Relaxed surfaces of PtNaCoO4 (Imma)

Miller indices refer to the conventional cell with roughly a = 6.2 Å, b = 6.0 Å, c = 8.7 Å. A slab's termination, or an adsorbate's site, needn't be the most stable one. Unless it was free, the lattice is the bulk crystal's, which may come from another functional.

A (011) slab (12 Co, 12 Na, 48 O and 12 Pt atoms), relaxed in r2SCAN:
84
Lattice="6.0543 0 0 -0.4638 10.7408 0 0 0 29.2449" pbc="T T F"
Co 1.393 0.855 7.689
Na 3.874 9.552 7.842
Na 1.06 4.466 7.865
O 0.017 0.007 8.569
O 2.691 0.089 8.633
O 1.322 2.347 8.663
O 4.196 2.586 8.862
O 2.732 5.328 8.89
O 4.134 7.76 8.935
O 0.953 7.879 8.885
O 5.548 5.435 8.956
Co 2.794 1.7 9.815
Pt 5.764 1.688 9.794
Pt 0.901 9.688 9.8
Pt 4.158 4.378 9.864
Pt 2.538 7.036 9.872
Co 5.54 7.023 9.856
O 1.319 0.794 10.697
O 4.115 6.168 10.826
O 4.202 1.072 10.905
O 2.889 3.174 10.96
O 5.46 3.247 11.003
O 0.933 6.489 11.023
O -0.325 8.626 10.971
O 2.161 8.718 11.006
Na 1.174 4.407 11.441
Na 3.973 9.737 11.533
Co 4.173 2.506 12.215
Co 0.917 7.93 12.246
Na 1.12 0.677 12.857
Na 3.908 6.045 12.959
O 2.908 1.745 13.43
O 5.436 1.813 13.475
O 4.14 3.952 13.459
O 2.179 7.226 13.517
O 5.702 7.153 13.463
O 0.878 9.368 13.532
O 0.965 4.262 13.657
O 3.756 9.625 13.705
Pt 4.177 0.698 14.622
Pt 2.544 3.374 14.595
Co 5.58 3.373 14.594
Pt 0.918 6.068 14.622
Pt 5.346 8.762 14.649
Co 2.31 8.763 14.651
O 4.133 2.511 15.54
O 0.871 7.874 15.588
O 0.958 2.768 15.713
O 5.711 4.91 15.728
O 2.188 4.983 15.782
O 3.75 8.184 15.786
O 2.453 10.323 15.77
O 4.982 10.391 15.815
Na 3.982 6.091 16.286
Na 1.179 0.718 16.388
Co 0.918 4.206 16.999
Co 3.716 9.631 17.03
Na 3.917 2.399 17.712
Na 0.661 7.729 17.804
O 5.729 3.418 18.239
O 0.903 5.647 18.222
O 2.429 8.889 18.242
O 4.151 0.324 18.34
O 2.16 3.511 18.273
O 5.001 8.962 18.285
O 3.775 5.968 18.419
O 0.98 0.601 18.548
Pt 0.935 2.448 19.445
Co 2.35 5.113 19.389
Pt 5.352 5.101 19.373
Pt 3.732 7.759 19.381
Co 5.096 10.436 19.43
Pt 2.126 10.448 19.451
O 3.755 4.376 20.31
O 2.341 6.701 20.289
O 0.883 4.257 20.36
O 5.157 6.808 20.355
O 3.694 9.55 20.383
O 5.662 1.306 20.612
O 0.513 9.789 20.582
O 2.282 1.389 20.676
Na 4.016 2.584 21.403
Na 0.775 7.67 21.38
Co 0.906 0.541 21.556

A (011) slab (6 Co, 6 Na, 24 O and 6 Pt atoms), relaxed in r2SCAN with the first 14 atoms held:
42
Lattice="6.0543 0 0 -2.7952 5.3704 0 0 0 28.5721" pbc="T T F"
Co 1.874 2.537 12.218
Na 4.934 0.68 12.891
O 3.144 1.766 13.44
O 0.616 1.834 13.491
O 1.916 3.977 13.491
O -0.96 4.257 13.694
Pt 1.878 0.698 14.622
Co 0.48 3.383 14.622
Pt 3.507 3.383 14.622
O 1.92 2.509 15.551
O -0.957 2.789 15.754
O 0.344 4.931 15.754
O -2.184 4.999 15.805
Na 4.875 0.716 16.354
Co 4.666 0.842 7.692
Na -1.078 4.328 7.77
O -2.789 5.367 8.627
O 3.338 0.101 8.681
O 4.711 2.363 8.681
O 1.843 2.556 8.836
Pt 0.271 1.691 9.797
Co 3.255 1.699 9.815
Pt 1.885 4.349 9.797
O 4.722 0.808 10.72
O 1.844 1.095 10.924
O 3.139 3.229 10.924
O 0.605 3.307 10.97
Na -1.186 4.394 11.551
Co -0.92 4.232 17.039
Na 2.13 2.382 17.816
O 0.339 3.468 18.245
O 1.88 0.292 18.27
O 3.868 3.568 18.27
O 5.057 0.606 18.47
Pt -0.953 2.407 19.418
Co -2.375 5.115 19.439
Pt 0.684 5.105 19.418
O 0.442 1.334 20.314
O 2.28 4.363 20.314
O 3.659 1.454 20.383
O -0.902 4.221 20.375
Na 1.999 2.461 21.389

A (110) slab (12 Co, 12 Na, 48 O and 12 Pt atoms), relaxed in r2SCAN:
84
Lattice="8.5564 0 0 0 8.5677 0 0 0 27.6154" pbc="T T F"
O 6.72 1.711 8.313
O 4.028 4.405 8.346
Na 0.102 6.326 8.268
O 8.409 0.042 8.42
O 2.363 6.098 8.384
Na 2.251 8.472 8.498
Pt 0.041 2.008 8.621
O 2.131 2.293 8.64
Co 2.217 4.23 8.588
Pt 4.304 6.306 8.62
O 6.392 6.547 8.644
Co 6.52 8.485 8.589
O 0.298 4.088 8.7
O 4.602 8.383 8.699
Na 5.647 3.301 9.289
O 2.178 4.147 10.412
O 6.467 8.404 10.413
O 0.466 2.379 10.542
O 4.703 6.687 10.546
Pt 2.472 2.131 10.637
Co 0.288 4.262 10.626
Pt 6.716 6.386 10.645
Co 4.582 8.566 10.622
O 4.491 1.922 10.738
O 0.172 6.173 10.711
O 2.682 0.125 10.81
O 6.935 4.374 10.84
Na 7.924 0.871 11.633
Na 3.62 5.178 11.662
O 4.537 0.114 12.532
O 0.257 4.392 12.532
O 2.769 1.898 12.642
O 7.037 6.17 12.645
Pt 0.497 6.405 12.728
Co 2.631 8.546 12.733
Pt 4.783 2.123 12.751
Co 6.91 4.253 12.756
O 6.807 2.331 12.88
O 2.517 6.626 12.857
O 5.011 4.133 12.972
O 0.73 8.415 12.954
Na 1.653 3.336 13.809
Na 5.933 7.62 13.806
O 2.575 8.417 14.644
O 6.855 4.131 14.661
O 0.779 6.614 14.736
O 5.068 2.342 14.759
Pt 7.089 2.121 14.888
Co 4.955 4.262 14.882
Pt 2.803 6.407 14.864
Co 0.676 8.537 14.86
O 0.549 1.886 14.971
O 4.817 6.182 14.974
O 7.329 0.108 15.084
O 3.049 4.398 15.083
Na 3.966 0.894 15.953
Na 8.218 5.155 15.983
O 0.651 0.09 16.775
O 4.904 4.408 16.806
O 7.414 1.889 16.904
O 3.094 6.206 16.878
Pt 0.87 2.102 16.97
Co 3.004 4.282 16.994
Pt 5.114 6.415 16.979
Co 7.298 8.546 16.989
O 2.883 2.403 17.07
O 7.12 6.663 17.073
O 1.119 4.12 17.202
O 5.407 8.431 17.203
Na 1.939 7.585 18.327
O 2.984 4.099 18.916
O 7.288 8.372 18.916
Pt 3.282 2.022 18.995
O 1.193 2.263 18.972
Co 1.066 4.201 19.027
Pt 7.545 6.292 18.995
O 5.455 6.577 18.976
Co 5.369 8.514 19.027
Na 5.335 4.188 19.118
O 5.223 1.814 19.231
O 7.734 4.326 19.195
O 3.558 0.121 19.27
Na 7.483 2.042 19.347
O 0.866 5.995 19.302

A (121) slab (10 Co, 10 Na, 40 O and 10 Pt atoms), relaxed in r2SCAN with the first 27 atoms held:
70
Lattice="6.0543 0 0 -2.8033 10.2475 0 0 0 27.3451" pbc="T T F"
O 0.608 3.143 11.444
O 3.136 3.107 11.367
O -0.973 8.429 11.37
Pt 1.869 1.609 11.91
O 3.131 0.074 12.375
O 1.908 5.036 12.45
O 0.603 0.11 12.453
O -0.968 5.187 12.76
Na 2.131 7.148 12.892
Co 0.472 3.98 13.17
Pt 3.499 3.98 13.17
Co -0.93 9.104 13.17
Na 4.867 0.812 13.447
O 1.912 2.773 13.58
O 5.09 2.924 13.89
O 0.341 7.85 13.887
O 3.867 7.886 13.964
Pt -0.926 6.351 14.43
O 0.336 4.817 14.895
O 3.862 4.853 14.973
O -0.887 9.778 14.97
O 2.291 9.93 15.28
Na 2.139 1.643 15.412
Co -0.922 3.599 15.69
Co -2.323 8.723 15.69
Pt 0.704 8.723 15.69
Na 2.072 5.555 15.967
O 0.487 10.222 7.087
Na -1.068 8.182 7.418
O -1.447 5.904 7.619
O 1.726 6.019 7.768
Na 2.43 1.672 8.236
Pt 0.068 4.837 8.245
Co 3.185 4.849 8.206
Co 1.592 9.72 8.218
O 4.567 3.649 8.408
O 1.747 3.695 8.826
O 3.117 8.594 8.848
O 0.516 8.517 9.044
Pt 1.863 7.102 9.455
O 4.683 0.267 9.894
O 3.106 5.55 9.887
O 0.631 5.598 10.014
O 1.837 0.468 10.204
Na 4.982 2.468 10.206
Pt -2.558 9.493 10.639
Co 1.86 4.342 10.658
Co 0.448 9.474 10.685
Na -1.205 6.338 10.887
O 1.924 8.309 11.116
O -0.881 7.497 16.125
O 0.299 2.34 16.369
O 2.323 7.689 16.361
O 3.882 2.356 16.501
Pt 5.135 0.836 16.978
O -0.841 4.255 17.45
O -2.404 9.578 17.414
O 1.092 9.564 17.532
O 2.274 4.354 17.726
Co 2.425 8.24 18.124
Pt 0.765 3.139 18.164
Co 3.756 3.241 18.219
Na -0.705 6.409 18.195
O 5.192 1.976 18.653
O 1.232 7.112 18.823
O 2.323 2.213 18.853
Na -0.735 10.15 18.908
Pt 2.749 5.882 18.994
O 3.581 7.641 19.35
O 3.837 4.461 19.571
